Relaxed structures: I4/mmm KrF2(112) on I4mm Pb2ZrTiO6(100) [perovskite (110)]

2 cells of KrF2(112) on 1 of Pb2ZrTiO6(100), with [1-10] along [010]; the film is strained by +0.1% and −3.8% in the plane and +4.2% along its normal. The learned potential PET-MAD placed the film on the substrate, for up to three pairs of terminations. DFT then relaxed up to 6 Å on each side of the interface, with the rest of the substrate held and the rest of the film rigid, and the same atoms of each slab alone.

The interface (36 F, 18 Kr, 42 O, 14 Pb, 7 Ti and 7 Zr atoms), relaxed in r2SCAN+rVV10:
124
Lattice="5.683 0 0 0 8.287 0 0 0 56" pbc="T T F"
O 4.354 2.398 7.157
O 1.814 6.647 7.197
Pb 3.121 4.222 7.88
Pb 2.779 0.2 8.156
O 5.481 4.531 8.288
Zr 0.247 6.495 8.332
O 0.293 0.46 8.387
Ti 5.592 2.329 8.423
O 1.728 2.713 9.272
O 4.044 6.805 9.535
O 4.578 2.457 9.916
O 1.276 6.538 9.97
O 2.655 0.429 10.991
Zr 2.811 2.402 11.024
Ti 2.923 6.496 11.02
O 3.03 4.661 11.097
Pb 0.16 0.108 11.168
Pb 5.585 4.305 11.221
O 1.462 6.78 12.472
O 4.221 6.78 12.472
O 1.379 2.637 12.555
O 4.304 2.637 12.555
Pb 2.841 0.069 13.934
O 0 0.53 13.934
Ti 0 2.364 13.934
Pb 2.841 4.212 13.934
O 0 4.537 13.934
Zr 0 6.49 13.934
O 1.379 2.637 15.314
O 4.304 2.637 15.314
O 1.462 6.78 15.397
O 4.221 6.78 15.397
Pb 0 0.069 16.776
O 2.841 0.393 16.776
Zr 2.841 2.346 16.776
Pb 0 4.212 16.776
O 2.841 4.674 16.776
Ti 2.841 6.507 16.776
O 1.379 2.637 18.238
O 4.304 2.637 18.238
O 1.462 6.78 18.155
O 4.221 6.78 18.155
Pb 2.841 0.069 19.617
O 0 0.53 19.617
Ti 0 2.364 19.617
Pb 2.841 4.212 19.617
O 0 4.537 19.617
Zr 0 6.49 19.617
O 1.379 2.637 20.997
O 4.304 2.637 20.997
O 1.49 6.846 21.004
O 4.229 6.745 21.125
Pb 0.212 0.171 22.323
Pb 0.148 4.35 22.289
O 2.643 4.687 22.384
O 2.807 0.419 22.487
Zr 2.9 2.377 22.503
Ti 2.888 6.513 22.529
O 1.055 2.518 23.623
O 1.269 6.746 23.65
O 4.125 6.446 23.958
O 4.08 2.877 24.125
O 5.109 0.593 25.249
Ti 0.146 2.498 25.187
Zr 0.032 6.506 25.178
O 0.284 4.49 25.418
Pb 2.982 4.188 25.674
O 1.799 2.068 26.108
F 1.605 7.375 26.296
Pb 3.305 0.589 26.387
F 4.505 2.666 26.743
O 4.239 6.803 26.763
F 3.362 0.744 28.389
Kr 4.557 6.231 28.618
F 1.383 7.501 29.032
F 2.197 4.686 29.361
Kr 5.571 2.14 29.716
F 4.867 5.628 30.453
Kr 1.875 7.483 30.862
Kr 2.37 3.934 31.121
F 5.312 3.757 32.495
F 5.1 7.903 32.467
F 2.32 7.372 32.697
F 2.473 3.138 32.82
Kr 5.188 2.364 33.788
Kr 5.079 6.508 33.763
F 2.414 1.304 34.57
F 2.414 5.448 34.57
F 5.051 0.983 35.074
F 5.051 5.127 35.074
Kr 2.312 4.115 35.934
Kr 2.312 8.258 35.934
F 5.256 3.103 36.795
F 5.256 7.247 36.795
F 2.21 2.782 37.299
F 2.21 6.926 37.299
Kr 5.154 1.77 38.159
Kr 5.154 5.913 38.159
F 2.414 0.758 39.02
F 2.414 4.902 39.02
F 5.051 0.437 39.524
F 5.051 4.581 39.524
Kr 2.312 3.568 40.384
Kr 2.312 7.712 40.384
F 5.256 2.557 41.245
F 5.256 6.7 41.245
F 2.21 2.236 41.749
F 2.21 6.38 41.749
Kr 5.163 1.333 42.701
Kr 5.163 5.476 42.701
F 2.279 0.277 43.645
F 2.279 4.421 43.645
F 5.086 0.099 44.157
F 5.086 4.242 44.157
Kr 2.296 3.118 45.032
Kr 2.296 7.261 45.032
F 5.154 2.356 46.134
F 5.154 6.5 46.134
F 2.308 1.815 46.443
F 2.308 5.958 46.443
Kr 5.143 0.999 47.478
Kr 5.143 5.142 47.478
F 5.126 3.8 48.814
F 5.126 7.943 48.814

The strained slab of I4/mmm KrF2(112) alone (36 F and 18 Kr atoms), relaxed in r2SCAN+rVV10:
54
Lattice="5.683 0 0 0 8.287 0 0 0 34.56" pbc="T T F"
F 4.96 3.591 7.168
F 4.958 7.72 7.165
Kr 4.956 2.212 8.452
Kr 4.952 6.338 8.452
F 2.129 1.181 9.296
F 2.116 5.325 9.279
F 4.958 0.829 9.769
F 4.951 4.949 9.762
Kr 2.117 3.953 10.597
Kr 2.126 8.1 10.614
F 4.969 3.096 11.604
F 4.975 7.249 11.61
F 2.111 2.555 11.883
F 2.117 6.705 11.903
Kr 4.909 1.701 12.892
Kr 4.913 5.85 12.894
F 2.203 0.634 13.684
F 2.203 4.778 13.684
F 4.84 0.313 14.188
F 4.84 4.457 14.188
Kr 2.101 3.445 15.048
Kr 2.101 7.588 15.048
F 5.045 2.433 15.909
F 5.045 6.576 15.909
F 1.998 2.112 16.413
F 1.998 6.256 16.413
Kr 4.943 1.1 17.273
Kr 4.943 5.243 17.273
F 2.203 0.088 18.134
F 2.203 4.232 18.134
F 4.84 3.911 18.638
F 4.84 8.054 18.638
Kr 2.101 2.898 19.498
Kr 2.101 7.042 19.498
F 5.045 1.887 20.359
F 5.045 6.03 20.359
F 1.998 1.566 20.863
F 1.998 5.709 20.863
Kr 4.952 0.663 21.815
Kr 4.952 4.806 21.815
F 2.068 3.751 22.76
F 2.068 7.894 22.76
F 4.874 3.572 23.271
F 4.874 7.716 23.271
Kr 2.085 2.448 24.146
Kr 2.085 6.591 24.146
F 4.943 1.686 25.248
F 4.943 5.83 25.248
F 2.097 1.145 25.557
F 2.097 5.288 25.557
Kr 4.932 0.329 26.593
Kr 4.932 4.472 26.593
F 4.915 3.13 27.928
F 4.915 7.273 27.928
